Relaxed point defects in Zn7TeSe7Be (P3m1)

Each is one defect in a periodic cell, named by the atoms that it adds and removes. Nearby atoms may have rearranged, and its site needn't be the most stable one. Unless it was free, the lattice is the bulk crystal's, which may come from another functional.

One Zn vacancy (Be7Se49Te7Zn48, charge -2), relaxed in r2SCAN:
111
Lattice="-7.9983 -6.9267 0 -9.9979 3.4634 0 -1.9996 3.4634 -26.3254" pbc="T T T"
Zn -13.998 -1.164 -26.254
Zn -12.006 2.301 -26.27
Zn -4.006 2.304 -26.26
Zn -10.018 -1.154 -26.161
Zn -15.99 2.309 -26.163
Zn -8.007 2.302 -26.25
Zn -9.997 5.755 -26.159
Te -13.964 -1.151 -23.657
Te -11.996 2.314 -23.663
Te -4.006 2.302 -23.658
Te -9.75 -1.288 -23.615
Te -17.98 -0.888 -23.61
Te -16.219 2.181 -23.617
Te -8.015 2.323 -23.649
Zn -11.877 -2.249 -22.676
Zn -10.016 1.034 -22.674
Zn -6.003 1.053 -22.68
Zn -14.089 1.235 -22.678
Zn -11.883 4.678 -22.678
Zn -8.07 4.691 -22.675
Se -8.003 -2.307 -20.277
Se -11.984 -2.302 -20.189
Se -10.005 1.137 -20.187
Se -6 1.14 -20.19
Se -14.013 1.167 -20.189
Se -11.981 4.622 -20.188
Se -8.011 4.629 -20.187
Zn -13.995 -1.157 -19.411
Zn -9.924 -1.207 -19.387
Zn -6.084 -1.205 -19.393
Zn -17.997 -1.063 -19.393
Zn -12.003 2.301 -19.402
Zn -8.003 2.309 -19.415
Zn -4.003 2.301 -19.412
Se -17.996 -1.158 -16.883
Se -13.999 -1.161 -16.901
Se -9.998 -1.156 -16.88
Se -5.997 -1.157 -16.884
Se -12.001 2.308 -16.897
Se -7.998 2.303 -16.903
Se -3.998 2.309 -16.903
Zn -16 -2.312 -16.088
Zn -11.996 -2.305 -16.087
Zn -7.994 -2.307 -16.076
Zn -13.998 1.151 -16.089
Zn -9.999 1.159 -16.088
Zn -5.991 1.156 -16.092
Zn -11.996 4.624 -16.086
Se -15.997 -2.314 -13.596
Se -12.004 -2.308 -13.596
Se -7.999 -2.312 -13.586
Se -14 1.155 -13.597
Se -10.002 1.153 -13.597
Se -5.999 1.159 -13.599
Se -2.005 1.153 -13.596
Zn -17.999 -1.168 -12.756
Zn -14.005 -1.157 -12.754
Zn -10.004 -1.163 -12.758
Zn -6.002 -1.152 -12.757
Zn -12.004 2.303 -12.757
Zn -8.005 2.297 -12.756
Zn -4.002 2.308 -12.755
Se -7.998 -4.624 -10.285
Se -13.997 -1.158 -10.285
Se -9.999 -1.158 -10.286
Se -5.997 -1.157 -10.286
Se -11.997 2.305 -10.286
Se -7.998 2.305 -10.285
Se -3.998 2.305 -10.285
Be -15.994 -2.304 -9.619
Be -11.995 -2.303 -9.619
Be -7.996 -2.303 -9.621
Be -13.995 1.161 -9.62
Be -9.995 1.159 -9.619
Be -5.995 1.16 -9.619
Be -1.997 1.159 -9.618
Se -15.999 -2.309 -7.388
Se -12 -2.31 -7.388
Se -7.998 -2.307 -7.389
Se -13.999 1.156 -7.389
Se -9.999 1.151 -7.387
Se -6.001 1.157 -7.388
Se -2.001 1.151 -7.387
Zn -12 -4.623 -6.52
Zn -8.002 -4.62 -6.521
Zn -14.002 -1.157 -6.521
Zn -10.002 -1.164 -6.518
Zn -5.999 -1.154 -6.52
Zn -12.001 2.299 -6.517
Zn -8.004 2.304 -6.517
Se -11.998 -4.622 -4.091
Se -7.991 -4.618 -4.095
Se -13.992 -1.157 -4.095
Se -9.997 -1.155 -4.089
Se -5.994 -1.157 -4.091
Se -11.994 2.311 -4.088
Se -7.995 2.311 -4.092
Zn -9.988 -5.76 -3.215
Zn -15.987 -2.303 -3.194
Zn -11.995 -2.312 -3.214
Zn -7.994 -2.305 -3.214
Zn -3.991 -2.312 -3.211
Zn -9.99 1.164 -3.211
Zn -6 1.156 -3.21
Se -9.996 -5.771 -0.8
Se -16.001 -2.309 -0.793
Se -12.008 -2.311 -0.799
Se -8.003 -2.316 -0.799
Se -4.005 -2.316 -0.796
Se -9.994 1.158 -0.796
Se -6.004 1.153 -0.794

One Zn vacancy (Be7Se49Te7Zn48, charge -1, atomic moments summing to 0.7 μB), relaxed in r2SCAN:
111
Lattice="-7.9983 -6.9267 0 -9.9979 3.4634 0 -1.9996 3.4634 -26.3254" pbc="T T T"
Zn -13.993 -1.162 -26.295
Zn -12.012 2.305 -26.299
Zn -8.012 2.314 -26.295
Zn -3.997 2.307 -26.299
Zn -9.982 -1.151 -26.218
Zn -16.025 2.299 -26.245
Zn -9.986 5.735 -26.178
Te -13.913 -1.173 -23.662
Te -12.069 2.311 -23.659
Te -8.055 2.341 -23.66
Te -3.996 2.269 -23.662
Te -9.715 -1.269 -23.632
Te -17.949 -0.889 -23.618
Te -16.25 2.215 -23.644
Zn -11.849 -2.308 -22.605
Zn -10.06 1.048 -22.634
Zn -6.058 1.091 -22.616
Zn -14.146 1.164 -22.603
Zn -11.864 4.666 -22.627
Zn -8.046 4.682 -22.616
Se -8.004 -2.305 -20.275
Se -11.971 -2.301 -20.163
Se -10.004 1.129 -20.174
Se -6.005 1.136 -20.167
Se -14.023 1.173 -20.16
Se -11.971 4.625 -20.171
Se -8.009 4.634 -20.164
Zn -13.991 -1.155 -19.38
Zn -11.99 2.305 -19.375
Zn -8.007 2.312 -19.382
Zn -4 2.295 -19.385
Zn -9.907 -1.21 -19.327
Zn -6.103 -1.209 -19.337
Zn -17.997 -1.051 -19.346
Se -17.995 -1.151 -16.866
Se -13.996 -1.161 -16.892
Se -9.998 -1.154 -16.853
Se -5.996 -1.158 -16.861
Se -11.997 2.306 -16.889
Se -7.997 2.304 -16.893
Se -3.997 2.307 -16.897
Zn -15.999 -2.311 -16.068
Zn -11.999 -2.309 -16.059
Zn -13.992 1.149 -16.061
Zn -9.994 1.162 -16.053
Zn -5.991 1.157 -16.067
Zn -11.994 4.624 -16.065
Zn -7.994 -2.302 -16.039
Se -15.996 -2.314 -13.592
Se -12.004 -2.308 -13.588
Se -7.998 -2.311 -13.571
Se -13.999 1.154 -13.589
Se -10.002 1.155 -13.584
Se -5.999 1.16 -13.592
Se -2.004 1.154 -13.592
Zn -17.998 -1.168 -12.75
Zn -10.004 -1.162 -12.752
Zn -14.006 -1.158 -12.747
Zn -5.999 -1.151 -12.75
Zn -12.004 2.305 -12.75
Zn -8.005 2.299 -12.749
Zn -4.001 2.307 -12.75
Se -7.998 -4.623 -10.285
Se -13.996 -1.157 -10.283
Se -9.998 -1.157 -10.286
Se -5.995 -1.156 -10.285
Se -11.997 2.306 -10.285
Se -7.997 2.305 -10.283
Se -3.997 2.306 -10.285
Be -15.994 -2.304 -9.63
Be -11.993 -2.302 -9.627
Be -7.995 -2.301 -9.63
Be -13.994 1.162 -9.628
Be -9.996 1.159 -9.629
Be -5.993 1.161 -9.626
Be -1.997 1.16 -9.628
Se -15.999 -2.311 -7.398
Se -11.995 -2.307 -7.393
Se -7.995 -2.306 -7.396
Se -13.998 1.153 -7.393
Se -10.004 1.152 -7.395
Se -5.999 1.159 -7.393
Se -2 1.153 -7.394
Zn -8 -4.621 -6.556
Zn -14.003 -1.163 -6.552
Zn -8.01 2.302 -6.555
Zn -11.995 -4.619 -6.549
Zn -9.995 -1.161 -6.545
Zn -5.997 -1.154 -6.549
Zn -12.004 2.303 -6.545
Se -11.992 -4.622 -4.103
Se -7.989 -4.614 -4.112
Se -13.996 -1.154 -4.108
Se -10.001 -1.152 -4.101
Se -5.997 -1.158 -4.105
Se -11.994 2.315 -4.1
Se -7.997 2.31 -4.112
Zn -12 -2.309 -3.254
Zn -8.001 -2.304 -3.253
Zn -6.001 1.156 -3.259
Zn -9.979 -5.757 -3.248
Zn -15.991 -2.305 -3.239
Zn -3.992 -2.306 -3.25
Zn -9.991 1.166 -3.248
Se -9.978 -5.762 -0.804
Se -16.003 -2.332 -0.819
Se -12.017 -2.304 -0.808
Se -8.007 -2.31 -0.811
Se -4.003 -2.311 -0.805
Se -9.985 1.159 -0.806
Se -5.996 1.161 -0.818

One Be vacancy (Be6Se49Te7Zn49, charge -2), relaxed in r2SCAN:
111
Lattice="-7.9983 -6.9267 0 -9.9979 3.4634 0 -1.9996 3.4634 -26.3254" pbc="T T T"
Zn -14.007 -1.16 -26.314
Zn -16.003 2.304 -26.316
Zn -12.002 2.303 -26.321
Zn -4.001 2.31 -26.318
Zn -9.999 5.761 -26.317
Te -9.991 -1.154 -23.683
Te -13.99 -1.149 -23.672
Te -15.997 2.312 -23.674
Te -11.992 2.308 -23.676
Te -7.996 2.315 -23.678
Te -3.994 2.31 -23.673
Te -9.992 5.773 -23.676
Zn -11.988 -2.302 -22.584
Zn -7.997 -2.307 -22.583
Zn -13.995 1.167 -22.581
Zn -9.989 1.156 -22.586
Zn -5.998 1.163 -22.588
Zn -11.991 4.62 -22.587
Zn -7.987 4.629 -22.584
Se -11.987 -2.302 -20.156
Se -8.005 -2.304 -20.151
Se -6.002 1.148 -20.159
Se -14.007 1.16 -20.154
Se -9.998 1.15 -20.157
Se -11.993 4.625 -20.157
Se -8.006 4.626 -20.155
Zn -13.995 -1.16 -19.321
Zn -9.994 -1.155 -19.269
Zn -6.012 -1.162 -19.281
Zn -18.003 -1.145 -19.279
Zn -12.002 2.306 -19.321
Zn -7.999 2.311 -19.32
Zn -4.005 2.305 -19.321
Se -14.002 -1.161 -16.892
Se -6.013 -1.163 -16.852
Se -17.995 -1.137 -16.851
Se -11.999 2.309 -16.891
Se -7.999 2.301 -16.892
Se -3.995 2.31 -16.892
Se -9.982 -1.165 -16.843
Zn -15.998 -2.319 -16.017
Zn -12.006 -2.306 -16.015
Zn -13.992 1.15 -16.02
Zn -10.001 1.162 -16.013
Zn -5.987 1.165 -16.019
Zn -11.995 4.622 -16.014
Zn -7.991 -2.303 -15.887
Se -15.995 -2.319 -13.603
Se -12.011 -2.313 -13.601
Se -13.988 1.136 -13.604
Se -9.992 1.174 -13.596
Se -5.998 1.163 -13.603
Se -2.025 1.155 -13.597
Se -7.997 -2.307 -13.471
Zn -18.003 -1.214 -12.655
Zn -14.007 -1.172 -12.703
Zn -10.045 -1.13 -12.659
Zn -5.948 -1.135 -12.654
Zn -12.006 2.303 -12.722
Zn -7.991 2.306 -12.691
Zn -4.015 2.31 -12.687
Se -17.991 -1.431 -10.292
Se -14.094 -1.156 -10.275
Se -10.252 -1.018 -10.297
Se -5.761 -1.02 -10.291
Se -7.949 2.223 -10.269
Se -11.995 2.308 -10.28
Se -3.95 2.381 -10.264
Be -16.071 -2.416 -9.668
Be -12.061 -2.172 -9.669
Be -10.083 1.122 -9.653
Be -5.858 1.139 -9.665
Be -1.927 1.1 -9.658
Be -13.981 1.252 -9.656
Se -8.007 -2.315 -7.494
Se -16.017 -2.323 -7.39
Se -12.005 -2.289 -7.392
Se -5.982 1.146 -7.388
Se -2 1.142 -7.384
Se -14.001 1.16 -7.381
Se -10.014 1.154 -7.38
Zn -11.997 -4.611 -6.624
Zn -8.012 -4.531 -6.634
Zn -14.013 -1.167 -6.625
Zn -9.919 -1.204 -6.637
Zn -6.095 -1.213 -6.637
Zn -12.008 2.301 -6.572
Zn -8 2.294 -6.625
Se -11.995 -4.62 -4.118
Se -7.994 -4.623 -4.115
Se -13.999 -1.157 -4.12
Se -10.01 -1.154 -4.118
Se -5.995 -1.157 -4.116
Se -11.995 2.307 -4.085
Se -7.997 2.302 -4.12
Zn -9.987 -5.757 -3.306
Zn -15.995 -2.306 -3.315
Zn -11.998 -2.309 -3.311
Zn -8.003 -2.302 -3.336
Zn -4.003 -2.309 -3.303
Zn -9.99 1.149 -3.301
Zn -5.995 1.151 -3.316
Se -10.004 -5.769 -0.819
Se -15.998 -2.314 -0.824
Se -12.003 -2.309 -0.819
Se -8.005 -2.311 -0.833
Se -4 -2.31 -0.815
Se -6 1.148 -0.823
Se -10.001 1.155 -0.815
Zn -8 -4.622 -0.005
Zn -6.011 -1.169 0.002

One interstitial Se atom (Be7Se50Te7Zn49, charge -2), relaxed in r2SCAN:
113
Lattice="-7.9983 -6.9267 0 -9.9979 3.4634 0 -1.9996 3.4634 -26.3254" pbc="T T T"
Zn -13.997 -1.158 -26.314
Zn -10.001 -1.159 -26.317
Zn -15.99 2.297 -26.311
Zn -12.002 2.293 -26.309
Zn -8.018 2.294 -26.317
Zn -4.001 2.315 -26.317
Zn -10.001 5.762 -26.316
Te -9.99 -1.154 -23.667
Te -13.98 -1.147 -23.666
Te -15.986 2.308 -23.663
Te -11.987 2.311 -23.661
Te -8.003 2.313 -23.662
Te -3.99 2.316 -23.667
Te -9.994 5.773 -23.671
Zn -7.993 -2.309 -22.562
Zn -13.984 1.163 -22.55
Zn -5.993 1.165 -22.571
Zn -11.991 4.626 -22.557
Zn -7.985 4.638 -22.57
Zn -11.986 -2.302 -22.549
Zn -9.992 1.152 -22.549
Se -11.99 -2.314 -20.125
Se -8.008 -2.307 -20.135
Se -13.998 1.156 -20.128
Se -10.008 1.156 -20.128
Se -5.99 1.154 -20.143
Se -11.996 4.626 -20.131
Se -8 4.634 -20.143
Zn -18.002 -1.151 -19.258
Zn -13.99 -1.163 -19.28
Zn -10 -1.155 -19.256
Zn -6.01 -1.163 -19.282
Zn -12.008 2.317 -19.27
Zn -7.997 2.314 -19.32
Zn -3.999 2.299 -19.254
Se -13.966 -1.153 -16.855
Se -6.007 -1.18 -16.856
Se -8.007 2.309 -16.9
Se -17.985 -1.16 -16.833
Se -9.991 -1.149 -16.836
Se -12.017 2.327 -16.85
Se -4.002 2.304 -16.83
Zn -15.956 -2.32 -16.004
Zn -6.028 1.138 -16.018
Zn -13.995 1.153 -15.965
Zn -10.009 1.188 -16.006
Zn -11.978 -2.308 -15.94
Zn -8.004 -2.312 -15.937
Zn -11.99 4.635 -15.933
Se -15.926 -2.331 -13.602
Se -6.053 1.101 -13.614
Se -14.006 1.156 -13.55
Se -10.03 1.211 -13.605
Se -11.969 -2.35 -13.528
Se -8.053 -2.322 -13.522
Se -1.989 1.206 -13.52
Zn -13.949 -1.173 -12.679
Zn -6.046 -1.195 -12.681
Zn -8.012 2.292 -12.684
Zn -12.017 2.355 -12.695
Zn -17.915 -1.179 -12.601
Zn -10.038 -1.091 -12.597
Zn -4.069 2.236 -12.607
Se -9.977 -3.466 -10.273
Se -17.31 -1.471 -10.298
Se -6.124 -1.423 -10.258
Se -13.696 -1.142 -10.256
Se -10.071 -0.419 -10.291
Se -4.621 1.897 -10.297
Se -12.158 2.552 -10.27
Se -8.015 2.307 -10.243
Be -7.886 -2.902 -9.663
Be -11.519 -1.944 -9.659
Be -13.992 1.156 -9.662
Be -2.573 1.393 -9.658
Be -15.512 -2.41 -9.641
Be -6.337 0.816 -9.638
Be -10.152 1.617 -9.641
Se -7.976 -2.373 -7.42
Se -11.939 -2.269 -7.416
Se -14.005 1.154 -7.387
Se -2.066 1.174 -7.418
Se -10.046 1.282 -7.352
Se -15.87 -2.343 -7.349
Se -6.088 1.067 -7.348
Zn -7.983 -4.685 -6.7
Zn -12.063 -4.608 -6.685
Zn -9.946 -1.108 -6.703
Zn -6.027 -1.227 -6.556
Zn -13.917 -1.146 -6.566
Zn -12.063 2.363 -6.558
Zn -8.008 2.301 -6.518
Se -7.989 -4.643 -4.159
Se -9.978 -1.146 -4.161
Se -12.013 -4.616 -4.148
Se -5.997 -1.173 -4.075
Se -13.98 -1.15 -4.08
Se -12.002 2.315 -4.074
Se -7.998 2.305 -4.045
Zn -9.998 -5.744 -3.324
Zn -15.994 -2.293 -3.288
Zn -11.966 -2.31 -3.331
Zn -8.012 -2.332 -3.335
Zn -3.99 -2.304 -3.275
Zn -10 1.139 -3.285
Zn -5.983 1.151 -3.288
Se -9.998 -5.766 -0.832
Se -15.996 -2.308 -0.808
Se -11.992 -2.312 -0.835
Se -8.009 -2.317 -0.839
Se -4.003 -2.311 -0.798
Se -10.003 1.147 -0.806
Se -5.995 1.149 -0.807

One interstitial Se atom (Be7Se50Te7Zn49, charge -1, atomic moments summing to 0.7 μB), loosely relaxed in r2SCAN:
113
Lattice="-7.9983 -6.9267 0 -9.9979 3.4634 0 -1.9996 3.4634 -26.3254" pbc="T T T"
Zn -14.004 -1.171 -26.312
Zn -9.993 -1.169 -26.313
Zn -15.994 2.288 -26.31
Zn -12.001 2.285 -26.305
Zn -8.015 2.283 -26.31
Zn -3.995 2.298 -26.317
Zn -10.002 5.756 -26.315
Te -9.991 -1.155 -23.672
Te -13.985 -1.146 -23.672
Te -15.989 2.299 -23.667
Te -11.987 2.307 -23.667
Te -8.009 2.311 -23.666
Te -3.99 2.309 -23.674
Te -9.994 5.766 -23.674
Zn -11.989 -2.305 -22.568
Zn -7.996 -2.314 -22.565
Zn -13.985 1.161 -22.559
Zn -9.995 1.15 -22.558
Zn -5.996 1.16 -22.583
Zn -11.992 4.62 -22.564
Zn -7.986 4.633 -22.574
Se -6.001 1.154 -20.15
Se -11.992 -2.312 -20.14
Se -8.011 -2.306 -20.135
Se -14.004 1.157 -20.136
Se -10.009 1.161 -20.133
Se -11.997 4.628 -20.134
Se -8.004 4.629 -20.142
Zn -13.99 -1.159 -19.313
Zn -6.012 -1.161 -19.305
Zn -18.005 -1.15 -19.273
Zn -10.005 -1.15 -19.285
Zn -12.015 2.316 -19.301
Zn -8.001 2.311 -19.319
Zn -4.007 2.302 -19.292
Se -6.007 -1.167 -16.864
Se -13.975 -1.146 -16.874
Se -10.008 -1.147 -16.85
Se -12.02 2.33 -16.863
Se -8.008 2.301 -16.889
Se -17.992 -1.148 -16.837
Se -4.006 2.313 -16.85
Zn -15.961 -2.319 -16.05
Zn -11.997 -2.304 -15.973
Zn -8.008 -2.289 -15.979
Zn -6.015 1.149 -16.031
Zn -14.001 1.157 -15.997
Zn -10.02 1.183 -16.032
Zn -11.998 4.638 -15.976
Se -15.958 -2.329 -13.641
Se -8.061 -2.26 -13.553
Se -6.041 1.141 -13.605
Se -14.03 1.156 -13.557
Se -10.043 1.222 -13.609
Se -11.994 -2.325 -13.544
Se -2.007 1.198 -13.542
Zn -17.962 -1.124 -12.754
Zn -13.995 -1.174 -12.703
Zn -6.047 -1.158 -12.711
Zn -10.065 -1.067 -12.658
Zn -12.04 2.345 -12.717
Zn -8.025 2.309 -12.729
Zn -4.058 2.28 -12.661
Se -17.018 -1.106 -10.499
Se -9.639 -3.705 -10.289
Se -6.049 -1.2 -10.257
Se -10.199 -0.632 -10.299
Se -4.492 2.175 -10.263
Se -8.072 2.288 -10.263
Se -12.143 2.517 -10.269
Se -13.797 -1.154 -10.249
Be -7.731 -2.699 -9.574
Be -15.628 -2.482 -9.574
Be -11.768 -2.102 -9.642
Be -6.255 1.028 -9.597
Be -13.995 1.212 -9.633
Be -2.512 1.317 -9.577
Be -10.194 1.446 -9.61
Se -7.948 -2.361 -7.379
Se -11.949 -2.326 -7.403
Se -14.005 1.136 -7.378
Se -2.063 1.14 -7.364
Se -15.926 -2.363 -7.348
Se -6.064 1.094 -7.331
Se -10.047 1.219 -7.35
Zn -7.998 -4.678 -6.626
Zn -12.049 -4.635 -6.559
Zn -13.944 -1.177 -6.56
Zn -9.968 -1.149 -6.643
Zn -5.997 -1.207 -6.506
Zn -12.053 2.314 -6.509
Zn -8.02 2.277 -6.501
Se -7.994 -4.65 -4.13
Se -12.007 -4.632 -4.086
Se -13.98 -1.17 -4.089
Se -9.984 -1.172 -4.137
Se -5.995 -1.183 -4.052
Se -12 2.293 -4.054
Se -8.002 2.293 -4.052
Zn -9.991 -5.773 -3.276
Zn -15.989 -2.31 -3.277
Zn -11.976 -2.319 -3.282
Zn -8.01 -2.339 -3.285
Zn -3.988 -2.328 -3.251
Zn -9.994 1.123 -3.274
Zn -5.998 1.141 -3.265
Se -9.996 -5.777 -0.812
Se -15.994 -2.319 -0.814
Se -11.994 -2.322 -0.816
Se -8.006 -2.326 -0.82
Se -4.001 -2.322 -0.794
Se -9.998 1.134 -0.81
Se -6.001 1.136 -0.803

One interstitial Te atom (Be7Se49Te8Zn49, charge -2), relaxed in r2SCAN:
113
Lattice="-7.9983 -6.9267 0 -9.9979 3.4634 0 -1.9996 3.4634 -26.3254" pbc="T T T"
Zn -13.99 -1.155 -26.318
Zn -10.007 -1.158 -26.321
Zn -15.99 2.29 -26.311
Zn -12.002 2.293 -26.311
Zn -8.02 2.293 -26.319
Zn -4.001 2.314 -26.319
Zn -10.001 5.76 -26.32
Te -9.996 -1.154 -23.68
Te -13.981 -1.149 -23.678
Te -15.989 2.306 -23.672
Te -11.987 2.31 -23.674
Te -8.006 2.312 -23.675
Te -3.992 2.314 -23.676
Te -9.992 5.767 -23.682
Zn -11.989 -2.304 -22.565
Zn -7.998 -2.313 -22.583
Zn -13.985 1.162 -22.575
Zn -9.993 1.152 -22.568
Zn -5.997 1.164 -22.591
Zn -11.992 4.623 -22.579
Zn -7.984 4.631 -22.585
Se -8.014 -2.308 -20.154
Se -14.002 1.155 -20.156
Se -5.997 1.155 -20.163
Se -11.996 4.63 -20.153
Se -8.002 4.629 -20.159
Se -11.988 -2.318 -20.142
Se -10.005 1.155 -20.147
Zn -18.002 -1.15 -19.272
Zn -13.989 -1.161 -19.314
Zn -10.003 -1.154 -19.264
Zn -6.013 -1.165 -19.315
Zn -12.012 2.317 -19.311
Zn -8 2.312 -19.321
Zn -4.004 2.295 -19.274
Se -17.985 -1.156 -16.851
Se -13.975 -1.151 -16.889
Se -6.003 -1.171 -16.889
Se -12.015 2.323 -16.887
Se -8.007 2.308 -16.903
Se -4.007 2.3 -16.851
Se -9.998 -1.152 -16.847
Zn -15.959 -2.315 -16.025
Zn -11.996 -2.311 -15.97
Zn -7.994 -2.301 -15.97
Zn -6.027 1.139 -16.027
Zn -13.996 1.155 -16.013
Zn -10.014 1.186 -16.024
Zn -11.99 4.629 -15.971
Se -15.939 -2.327 -13.62
Se -11.975 -2.348 -13.561
Se -8.045 -2.317 -13.561
Se -6.048 1.112 -13.623
Se -14.007 1.158 -13.588
Se -10.029 1.194 -13.619
Se -1.988 1.196 -13.559
Zn -13.952 -1.172 -12.726
Zn -6.047 -1.193 -12.727
Zn -8.02 2.295 -12.71
Zn -12.015 2.351 -12.73
Zn -17.926 -1.168 -12.6
Zn -10.036 -1.112 -12.584
Zn -4.056 2.24 -12.605
Te -9.984 -3.46 -10.374
Se -17.241 -1.481 -10.298
Se -6.093 -1.421 -10.283
Se -13.719 -1.112 -10.283
Se -10.11 -0.347 -10.287
Se -4.667 1.85 -10.296
Se -8.018 2.303 -10.254
Se -12.172 2.535 -10.291
Be -7.719 -2.894 -9.658
Be -11.622 -1.799 -9.656
Be -13.993 1.164 -9.66
Be -2.65 1.245 -9.656
Be -15.473 -2.443 -9.63
Be -6.381 0.795 -9.627
Be -10.149 1.674 -9.627
Se -7.95 -2.382 -7.425
Se -11.948 -2.245 -7.423
Se -14.002 1.159 -7.387
Se -2.08 1.168 -7.424
Se -15.856 -2.351 -7.347
Se -6.101 1.063 -7.345
Se -10.045 1.303 -7.35
Zn -7.979 -4.701 -6.712
Zn -12.075 -4.594 -6.703
Zn -9.934 -1.1 -6.749
Zn -13.919 -1.134 -6.552
Zn -6.017 -1.224 -6.542
Zn -8.007 2.302 -6.496
Zn -12.068 2.366 -6.544
Se -12.015 -4.61 -4.159
Se -7.989 -4.642 -4.164
Se -9.971 -1.146 -4.187
Se -5.991 -1.171 -4.07
Se -13.98 -1.148 -4.074
Se -12.002 2.308 -4.069
Se -7.997 2.303 -4.032
Zn -10.001 -5.744 -3.34
Zn -15.997 -2.292 -3.288
Zn -11.953 -2.305 -3.34
Zn -8.011 -2.33 -3.341
Zn -3.989 -2.305 -3.266
Zn -9.999 1.127 -3.287
Zn -5.975 1.153 -3.285
Se -9.998 -5.768 -0.845
Se -16.001 -2.308 -0.81
Se -11.991 -2.311 -0.843
Se -8.01 -2.317 -0.845
Se -4.003 -2.315 -0.794
Se -10.004 1.145 -0.809
Se -5.99 1.15 -0.808

One interstitial Te atom (Be7Se49Te8Zn49, charge -1, atomic moments summing to 0.6 μB), loosely relaxed in r2SCAN:
113
Lattice="-7.9983 -6.9267 0 -9.9979 3.4634 0 -1.9996 3.4634 -26.3254" pbc="T T T"
Zn -13.998 -1.158 -26.313
Zn -10.001 -1.161 -26.317
Zn -15.993 2.293 -26.309
Zn -12.003 2.296 -26.31
Zn -8.016 2.297 -26.319
Zn -3.997 2.312 -26.315
Zn -10.002 5.762 -26.316
Te -13.983 -1.15 -23.679
Te -9.995 -1.152 -23.682
Te -15.99 2.309 -23.676
Te -11.987 2.311 -23.68
Te -8 2.314 -23.681
Te -3.993 2.313 -23.68
Te -9.989 5.768 -23.682
Zn -11.988 -2.305 -22.58
Zn -7.997 -2.309 -22.59
Zn -13.986 1.164 -22.587
Zn -9.991 1.157 -22.584
Zn -5.995 1.165 -22.595
Zn -11.991 4.623 -22.591
Zn -7.982 4.629 -22.59
Se -11.992 -2.311 -20.154
Se -8.004 -2.308 -20.158
Se -14.001 1.155 -20.16
Se -10.004 1.159 -20.156
Se -5.998 1.152 -20.166
Se -11.998 4.623 -20.161
Se -7.998 4.626 -20.16
Zn -18.004 -1.157 -19.304
Zn -13.991 -1.16 -19.322
Zn -9.999 -1.154 -19.305
Zn -6.007 -1.161 -19.318
Zn -12.01 2.313 -19.319
Zn -7.998 2.31 -19.334
Zn -4.004 2.3 -19.314
Se -17.987 -1.161 -16.863
Se -13.977 -1.151 -16.886
Se -10.004 -1.152 -16.866
Se -5.995 -1.166 -16.881
Se -12.012 2.329 -16.881
Se -7.996 2.302 -16.903
Se -3.997 2.297 -16.872
Zn -15.962 -2.32 -16.051
Zn -10.009 1.186 -16.054
Zn -12 -2.322 -16.011
Zn -7.994 -2.299 -16.022
Zn -6.008 1.144 -16.04
Zn -13.991 1.153 -16.025
Zn -11.992 4.635 -15.978
Se -12.002 -2.367 -13.581
Se -15.938 -2.343 -13.637
Se -8.031 -2.294 -13.589
Se -13.995 1.144 -13.583
Se -6.042 1.109 -13.621
Se -10.023 1.212 -13.64
Se -1.981 1.193 -13.546
Zn -10.065 -1.108 -12.753
Zn -17.91 -1.152 -12.721
Zn -13.969 -1.181 -12.734
Zn -6.02 -1.194 -12.744
Zn -4.053 2.228 -12.659
Zn -12.012 2.342 -12.73
Zn -8.014 2.287 -12.736
Se -17.293 -1.394 -10.37
Se -10.43 -0.431 -10.436
Te -9.798 -3.332 -10.325
Se -6.02 -1.336 -10.285
Se -13.888 -1.147 -10.27
Se -4.571 1.971 -10.301
Se -8.039 2.235 -10.266
Se -12.139 2.526 -10.274
Be -7.584 -2.8 -9.59
Be -15.623 -2.514 -9.586
Be -11.869 -1.822 -9.584
Be -6.284 0.869 -9.613
Be -13.991 1.178 -9.629
Be -2.59 1.256 -9.593
Be -10.136 1.559 -9.58
Se -7.903 -2.367 -7.388
Se -11.958 -2.258 -7.396
Se -13.984 1.143 -7.372
Se -10.027 1.239 -7.352
Se -2.057 1.17 -7.396
Se -15.899 -2.364 -7.344
Se -6.071 1.076 -7.345
Zn -9.922 -1.143 -6.672
Zn -7.977 -4.678 -6.631
Zn -12.061 -4.611 -6.631
Zn -13.95 -1.155 -6.516
Zn -5.977 -1.206 -6.493
Zn -12.037 2.34 -6.522
Zn -8.005 2.283 -6.494
Se -9.973 -1.158 -4.162
Se -12.009 -4.612 -4.137
Se -7.994 -4.642 -4.135
Se -13.98 -1.151 -4.066
Se -11.999 2.311 -4.067
Se -5.987 -1.171 -4.05
Se -7.995 2.301 -4.049
Zn -10.004 -5.747 -3.294
Zn -15.992 -2.298 -3.277
Zn -11.964 -2.309 -3.302
Zn -8.008 -2.331 -3.296
Zn -9.995 1.133 -3.279
Zn -5.98 1.156 -3.274
Zn -3.983 -2.31 -3.243
Se -10 -5.767 -0.828
Se -15.998 -2.31 -0.815
Se -11.992 -2.312 -0.831
Se -8.009 -2.317 -0.829
Se -3.999 -2.313 -0.789
Se -10.001 1.146 -0.816
Se -5.995 1.152 -0.811
